Relaxed point defects in Al4AsP3 (P3m1)

Each is one defect in a periodic cell, named by the atoms that it adds and removes. Nearby atoms may have rearranged, and its site needn't be the most stable one. Unless it was free, the lattice is the bulk crystal's, which may come from another functional.

One interstitial H atom (Al28As7HP21, charge +1), loosely relaxed in r2SCAN+rVV10:
57
Lattice="-7.789 -6.7455 0 -9.7362 3.3727 0 0 0 -12.7961" pbc="T T T"
Al -11.689 -4.505 -12.766
Al -9.742 -1.131 -12.756
Al -5.846 -1.127 -12.767
Al -1.957 -1.126 -12.767
As -13.546 -1.075 -10.352
As -7.8 2.16 -10.352
As -11.683 -4.497 -10.312
As -7.88 -4.436 -10.347
As -9.738 -1.119 -10.3
As -5.839 -1.11 -10.312
As -1.955 -1.124 -10.313
Al -15.586 -2.231 -10.175
Al -9.756 -5.638 -9.419
Al -11.661 -2.266 -9.415
Al -7.776 -2.201 -9.416
Al -3.907 -2.218 -9.416
Al -9.769 1.128 -9.412
Al -5.821 1.137 -9.416
H -15.454 -2.375 -8.194
P -9.746 -5.621 -7.056
P -11.683 -2.256 -7.051
P -7.786 -2.241 -7.054
P -3.895 -2.247 -7.051
P -5.846 1.122 -7.05
P -9.744 1.129 -7.047
P -15.567 -2.259 -6.795
Al -11.692 -4.506 -6.264
Al -9.739 -1.129 -6.278
Al -5.838 -1.132 -6.265
Al -1.951 -1.125 -6.263
Al -7.85 -4.467 -6.245
Al -13.565 -1.095 -6.212
Al -7.792 2.166 -6.199
P -11.68 -4.5 -3.898
P -7.782 -4.496 -3.874
P -13.613 -1.124 -3.851
P -9.73 -1.128 -3.909
P -5.833 -1.127 -3.899
P -1.94 -1.126 -3.898
P -7.786 2.236 -3.842
Al -9.738 -5.623 -3.123
Al -11.658 -2.255 -3.112
Al -15.57 -2.246 -3.09
Al -7.783 -2.233 -3.121
Al -3.886 -2.233 -3.114
Al -9.746 1.111 -3.109
Al -5.824 1.115 -3.111
P -9.755 -5.628 -0.752
P -7.793 -2.226 -0.75
P -11.67 -2.261 -0.744
P -15.587 -2.244 -0.689
P -3.903 -2.231 -0.747
P -9.764 1.113 -0.742
P -5.833 1.118 -0.744
Al -7.84 -4.472 -0.013
Al -13.593 -1.106 -0.017
Al -7.8 2.197 -0.017

One interstitial H atom (Al28As7HP21, charge -1), loosely relaxed in r2SCAN+rVV10:
57
Lattice="-7.789 -6.7455 0 -9.7362 3.3727 0 0 0 -12.7961" pbc="T T T"
Al -11.668 -4.501 -12.695
Al -13.648 -1.143 -12.697
Al -9.75 -1.109 -12.69
Al -5.846 -1.127 -12.747
As -7.79 -4.384 -10.385
As -2.046 -1.171 -10.398
As -7.684 2.192 -10.393
As -5.839 -1.124 -10.295
As -11.516 -4.537 -10.247
As -13.745 -1.241 -10.249
As -9.78 -0.952 -10.241
Al -11.679 -2.242 -9.466
Al -7.854 -2.16 -9.451
Al -9.471 -5.768 -9.372
Al -15.824 -2.391 -9.375
Al -3.925 -2.335 -9.447
Al -5.733 1.145 -9.449
Al -9.736 1.455 -9.369
H -9.741 3.366 -8.838
P -7.794 -2.254 -7.067
P -11.689 -2.245 -7.07
P -3.889 -2.243 -7.063
P -5.848 1.131 -7.066
P -9.743 -5.616 -7.021
P -15.573 -2.245 -7.02
P -9.738 1.119 -7.022
Al -11.695 -4.489 -6.287
Al -7.789 -4.507 -6.267
Al -13.621 -1.124 -6.283
Al -9.742 -1.143 -6.286
Al -5.845 -1.127 -6.299
Al -1.943 -1.124 -6.262
Al -7.796 2.246 -6.266
P -11.68 -4.487 -3.904
P -7.784 -4.483 -3.889
P -13.619 -1.13 -3.901
P -9.744 -1.13 -3.903
P -5.84 -1.123 -3.914
P -1.957 -1.128 -3.884
P -7.775 2.241 -3.887
Al -9.736 -5.611 -3.127
Al -3.906 -2.259 -3.114
Al -15.569 -2.243 -3.126
Al -11.68 -2.245 -3.084
Al -7.791 -2.225 -3.112
Al -9.735 1.122 -3.126
Al -5.818 1.124 -3.113
P -9.743 -5.614 -0.76
P -15.579 -2.245 -0.759
P -9.742 1.122 -0.76
P -3.916 -2.27 -0.744
P -11.689 -2.245 -0.702
P -7.806 -2.219 -0.741
P -5.816 1.125 -0.743
Al -7.794 -4.487 -0.008
Al -1.963 -1.132 -0.019
Al -7.783 2.237 -0.014

One interstitial H atom (Al28As7HP21, atomic moments summing to 0.5 μB), loosely relaxed in r2SCAN+rVV10:
57
Lattice="-7.789 -6.7455 0 -9.7362 3.3727 0 0 0 -12.7961" pbc="T T T"
Al -1.958 -1.109 -12.782
Al -7.774 -4.482 -12.731
Al -9.766 -1.127 -12.738
Al -5.867 -1.093 -12.739
As -11.579 -4.569 -10.406
As -13.656 -0.972 -10.433
As -7.889 2.191 -10.405
As -7.598 -4.547 -10.275
As -9.907 -1.249 -10.28
As -1.961 -1.126 -10.324
As -5.928 -0.984 -10.282
Al -9.63 -5.626 -9.432
Al -7.839 -2.284 -9.442
Al -3.988 -2.156 -9.424
Al -9.798 1.026 -9.435
Al -5.859 1.35 -9.389
Al -12.072 -2.464 -9.321
Al -15.274 -2.439 -9.333
H -13.644 -3.318 -8.829
P -9.749 -5.607 -7.069
P -7.809 -2.238 -7.07
P -3.911 -2.243 -7.062
P -9.743 1.137 -7.066
P -15.593 -2.233 -7.014
P -11.691 -2.234 -7.012
P -5.851 1.13 -7.04
Al -11.698 -4.491 -6.267
Al -7.812 -4.478 -6.281
Al -13.643 -1.12 -6.252
Al -9.737 -1.11 -6.281
Al -5.86 -1.128 -6.288
Al -1.957 -1.116 -6.296
Al -7.794 2.255 -6.266
P -11.681 -4.497 -3.897
P -7.794 -4.476 -3.909
P -13.636 -1.099 -3.887
P -9.737 -1.118 -3.908
P -5.861 -1.115 -3.912
P -1.952 -1.11 -3.92
P -7.806 2.254 -3.895
Al -9.722 -5.608 -3.128
Al -15.588 -2.231 -3.145
Al -11.685 -2.236 -3.146
Al -7.797 -2.232 -3.105
Al -3.906 -2.209 -3.137
Al -9.755 1.126 -3.129
Al -5.85 1.135 -3.14
P -9.711 -5.602 -0.755
P -15.59 -2.231 -0.776
P -11.694 -2.233 -0.775
P -3.921 -2.194 -0.766
P -9.762 1.12 -0.756
P -5.851 1.143 -0.77
P -7.805 -2.229 -0.722
Al -13.642 -1.09 -0.071
Al -11.678 -4.493 -0.041
Al -7.81 2.257 -0.038
